Relaxed structures: P4/mcc NbTe4(110) on I4/mmm Ca2ZnN2(110)

2 cells of NbTe4(110) on 4 of Ca2ZnN2(110), with [001] along [1-1-1]; the film is strained by +2.0% and −3.1% in the plane and +0.1% along its normal. The learned potential PET-MAD placed the film on the substrate, for up to three pairs of terminations. DFT then relaxed up to 6 Å on each side of the interface, with the rest of the substrate held and the rest of the film rigid, and the same atoms of each slab alone.

The interface (72 Ca, 72 N, 12 Nb, 48 Te and 36 Zn atoms), relaxed in r2SCAN+rVV10:
240
Lattice="2.5196 6.2648 0 -17.6373 6.2648 0 0 0 50.4" pbc="T T F"
Zn -12.598 6.262 7.308
Zn -7.559 6.262 7.308
Zn -2.519 6.262 7.308
Zn 2.52 6.262 7.308
N -5.04 1.822 7.408
N -0.001 1.822 7.408
Ca -2.519 2.103 7.402
Ca -10.076 4.162 7.401
Ca -5.037 4.162 7.401
Ca 0.003 4.162 7.401
N -7.565 4.436 7.409
N -2.526 4.436 7.409
N -12.599 8.087 7.408
N -7.56 8.087 7.408
Ca -15.117 8.368 7.402
Ca -10.077 8.368 7.402
Ca -5.038 8.368 7.402
Ca -12.595 10.427 7.401
N -15.124 10.701 7.409
N -10.085 10.701 7.409
Zn -15.117 6.264 9.848
Zn -10.078 6.264 9.848
Zn -5.038 6.264 9.848
Zn 0.001 6.264 9.848
N -2.52 1.824 9.851
Ca -5.04 2.037 9.878
Ca -0.001 2.037 9.878
Ca -7.559 4.228 9.878
Ca -2.52 4.228 9.878
N -10.082 4.439 9.853
N -5.043 4.439 9.853
N -0.003 4.439 9.853
N -15.118 8.088 9.851
N -10.079 8.088 9.851
N -5.04 8.088 9.851
Ca -12.599 8.302 9.878
Ca -7.56 8.302 9.878
Ca -15.118 10.493 9.878
Ca -10.079 10.493 9.878
N -12.601 10.704 9.853
Zn 0 0 12.372
N -5.039 1.826 12.372
N 0 1.826 12.372
Ca -2.52 2.039 12.372
Ca -10.078 4.226 12.372
Ca -5.039 4.226 12.372
Ca 0 4.226 12.372
N -7.559 4.439 12.372
N -2.52 4.439 12.372
Zn -12.598 6.265 12.372
Zn -7.559 6.265 12.372
Zn -2.52 6.265 12.372
N -12.598 8.091 12.372
N -7.559 8.091 12.372
Ca -15.118 8.304 12.372
Ca -10.078 8.304 12.372
Ca -5.039 8.304 12.372
Ca -12.598 10.491 12.372
N -15.118 10.703 12.372
N -10.078 10.703 12.372
N -2.52 1.826 14.892
Ca -5.039 2.039 14.892
Ca 0 2.039 14.892
Ca -7.559 4.226 14.892
Ca -2.52 4.226 14.892
N -10.078 4.439 14.892
N -5.039 4.439 14.892
N 0 4.439 14.892
Zn -15.118 6.265 14.892
Zn -10.078 6.265 14.892
Zn -5.039 6.265 14.892
Zn 0 6.265 14.892
N -15.118 8.091 14.892
N -10.078 8.091 14.892
N -5.039 8.091 14.892
Ca -12.598 8.304 14.892
Ca -7.559 8.304 14.892
Ca -15.118 10.491 14.892
Ca -10.078 10.491 14.892
N -12.598 10.703 14.892
Zn 0 0 17.412
N -5.039 1.826 17.412
N 0 1.826 17.412
Ca -2.52 2.039 17.412
Ca -10.078 4.226 17.412
Ca -5.039 4.226 17.412
Ca 0 4.226 17.412
N -7.559 4.439 17.412
N -2.52 4.439 17.412
Zn -12.598 6.265 17.412
Zn -7.559 6.265 17.412
Zn -2.52 6.265 17.412
N -12.598 8.091 17.412
N -7.559 8.091 17.412
Ca -15.118 8.304 17.412
Ca -10.078 8.304 17.412
Ca -5.039 8.304 17.412
Ca -12.598 10.491 17.412
N -15.118 10.703 17.412
N -10.078 10.703 17.412
N -2.52 1.826 19.931
Ca -5.039 2.039 19.931
Ca 0 2.039 19.931
Ca -7.559 4.226 19.931
Ca -2.52 4.226 19.931
N -10.078 4.439 19.931
N -5.039 4.439 19.931
N 0 4.439 19.931
Zn -15.118 6.265 19.931
Zn -10.078 6.265 19.931
Zn -5.039 6.265 19.931
Zn 0 6.265 19.931
N -15.118 8.091 19.931
N -10.078 8.091 19.931
N -5.039 8.091 19.931
Ca -12.598 8.304 19.931
Ca -7.559 8.304 19.931
Ca -15.118 10.491 19.931
Ca -10.078 10.491 19.931
N -12.598 10.703 19.931
Zn 0 0 22.451
N -5.039 1.826 22.451
N 0 1.826 22.451
Ca -2.52 2.039 22.451
Ca -10.078 4.226 22.451
Ca -5.039 4.226 22.451
Ca 0 4.226 22.451
N -7.559 4.439 22.451
N -2.52 4.439 22.451
Zn -12.598 6.265 22.451
Zn -7.559 6.265 22.451
Zn -2.52 6.265 22.451
N -12.598 8.091 22.451
N -7.559 8.091 22.451
Ca -15.118 8.304 22.451
Ca -10.078 8.304 22.451
Ca -5.039 8.304 22.451
Ca -12.598 10.491 22.451
N -15.118 10.703 22.451
N -10.078 10.703 22.451
Ca 0.012 2.009 24.949
Zn -15.105 6.285 24.939
N -15.11 8.103 24.93
Ca -12.592 8.307 24.917
Ca -15.129 10.495 24.93
N -12.574 10.73 24.94
N -2.543 1.804 24.99
Ca -5.054 2.05 24.969
Ca -7.578 4.24 24.992
Ca -2.526 4.186 24.974
N -5.016 4.429 25.013
N -0.029 4.428 24.975
N -10.121 4.474 24.993
Zn -0.03 6.247 24.981
Zn -10.09 6.294 25.004
Zn -5.021 6.254 25.001
N -10.086 8.127 24.951
N -5.008 8.076 24.974
Ca -7.566 8.315 24.966
Ca -10.067 10.51 24.953
N 0.065 1.78 27.338
N -7.564 8.05 27.326
N -12.628 8.14 27.32
Ca -12.75 10.438 27.343
N -15.115 10.662 27.35
N -7.568 4.379 27.378
Ca -10.049 8.367 27.417
Ca -2.417 1.942 27.484
Ca 0.161 4.124 27.452
N -2.572 4.372 27.487
Zn -7.595 6.222 27.534
Zn -2.503 6.198 27.491
Zn -12.475 6.354 27.506
N -2.458 8.028 27.488
Ca -15.107 8.299 27.45
Ca -5.181 8.327 27.473
Zn -15.095 12.491 27.521
Ca -5.145 4.21 27.555
N -12.548 4.48 27.562
Ca -10.011 4.138 27.655
Te -10.912 10.883 29.631
Te -1.895 4.064 29.681
Te -3.013 8.131 29.736
Te -9.967 6.609 29.873
Te 0.221 6.766 30.514
Te -5.028 5.304 30.777
Te -7.886 9.548 30.92
Te -13.153 8.059 30.959
Nb -3.605 2.869 31.654
Nb -2.351 6.032 31.677
Nb -10.521 8.858 31.716
Nb -11.862 5.646 31.784
Te -12.05 11.206 32.422
Te -0.93 3.627 32.451
Te -3.696 8.38 32.618
Te -9.26 6.466 32.819
Te -12.418 7.75 33.64
Te -3.533 4.634 33.92
Te -0.871 7.244 33.87
Te -9.528 10.2 34.053
Te -6.361 5.444 34.435
Te 1.928 6.121 34.358
Te -15.484 8.652 34.438
Te -6.833 9.227 34.395
Te -0.547 3.451 35.719
Te -9.365 6.583 35.719
Te -4.026 8.131 35.717
Te -12.844 11.264 35.717
Nb -7.958 4.223 36.575
Nb -16.777 7.355 36.575
Nb -6.696 7.358 36.562
Nb -15.515 10.491 36.562
Te -5.286 5 37.423
Te 0.711 6.581 37.422
Te -14.104 8.132 37.423
Te -8.108 9.713 37.422
Te 0.644 2.971 38.77
Te -2.108 3.916 38.831
Te -8.175 6.104 38.77
Te -10.927 7.049 38.831
Te -2.466 7.669 38.832
Te -5.226 8.605 38.77
Te -11.285 10.801 38.832
Te -14.045 11.737 38.77
Te -5.011 5.041 40.334
Te 0.438 6.542 40.33
Te -13.83 8.173 40.334
Te -8.381 9.674 40.33
Nb -3.545 2.665 41.023
Nb -12.364 5.798 41.023
Nb -2.285 5.798 41.012
Nb -11.103 8.93 41.012
Te -1.078 3.495 42.271
Te -9.897 6.628 42.271
Te -3.495 8.091 42.274
Te -12.313 11.224 42.274
Te -3.453 4.443 43.255
Te -1.12 7.144 43.257
Te -12.272 7.575 43.255
Te -9.938 10.277 43.257

The strained slab of P4/mcc NbTe4(110) alone (12 Nb and 48 Te atoms), relaxed in r2SCAN+rVV10:
60
Lattice="2.5196 6.2648 0 -17.6373 6.2648 0 0 0 26.88" pbc="T T F"
Te -2.258 4.08 6.744
Te -11.077 7.213 6.744
Te -1.994 7.62 6.744
Te -10.813 10.753 6.744
Te -4.61 5.03 7.717
Te 0.357 6.671 7.719
Te -13.429 8.163 7.717
Te -8.461 9.804 7.719
Nb -3.387 2.716 8.973
Nb -12.206 5.849 8.973
Nb -2.127 5.849 8.962
Nb -10.946 8.981 8.962
Te -0.675 3.468 9.666
Te -9.494 6.6 9.666
Te -3.579 8.236 9.665
Te -12.397 11.368 9.665
Te -3.558 4.595 11.158
Te -0.696 7.108 11.159
Te -12.377 7.728 11.158
Te -9.515 10.241 11.159
Te -6.304 5.522 11.262
Te 2.048 6.175 11.261
Te -15.123 8.655 11.262
Te -6.771 9.308 11.261
Te -0.388 3.508 12.577
Te -9.206 6.64 12.577
Te -3.867 8.188 12.575
Te -12.685 11.32 12.575
Nb -7.799 4.279 13.434
Nb -16.618 7.412 13.434
Nb -6.537 7.415 13.421
Nb -15.356 10.547 13.421
Te -5.127 5.056 14.281
Te 0.87 6.638 14.28
Te -13.945 8.189 14.281
Te -7.949 9.77 14.28
Te 0.803 3.028 15.628
Te -8.016 6.16 15.628
Te -5.067 8.662 15.629
Te -13.886 11.794 15.629
Te -1.95 3.973 15.69
Te -10.768 7.106 15.69
Te -2.307 7.725 15.691
Te -11.126 10.858 15.691
Te -4.852 5.098 17.193
Te 0.597 6.599 17.188
Te -13.671 8.23 17.193
Te -8.221 9.731 17.188
Nb -3.386 2.722 17.882
Nb -12.205 5.854 17.882
Nb -2.126 5.854 17.871
Nb -10.944 8.987 17.871
Te -0.919 3.552 19.129
Te -9.738 6.685 19.129
Te -3.336 8.148 19.132
Te -12.154 11.28 19.132
Te -3.294 4.499 20.114
Te -0.961 7.201 20.115
Te -12.113 7.632 20.114
Te -9.779 10.334 20.115
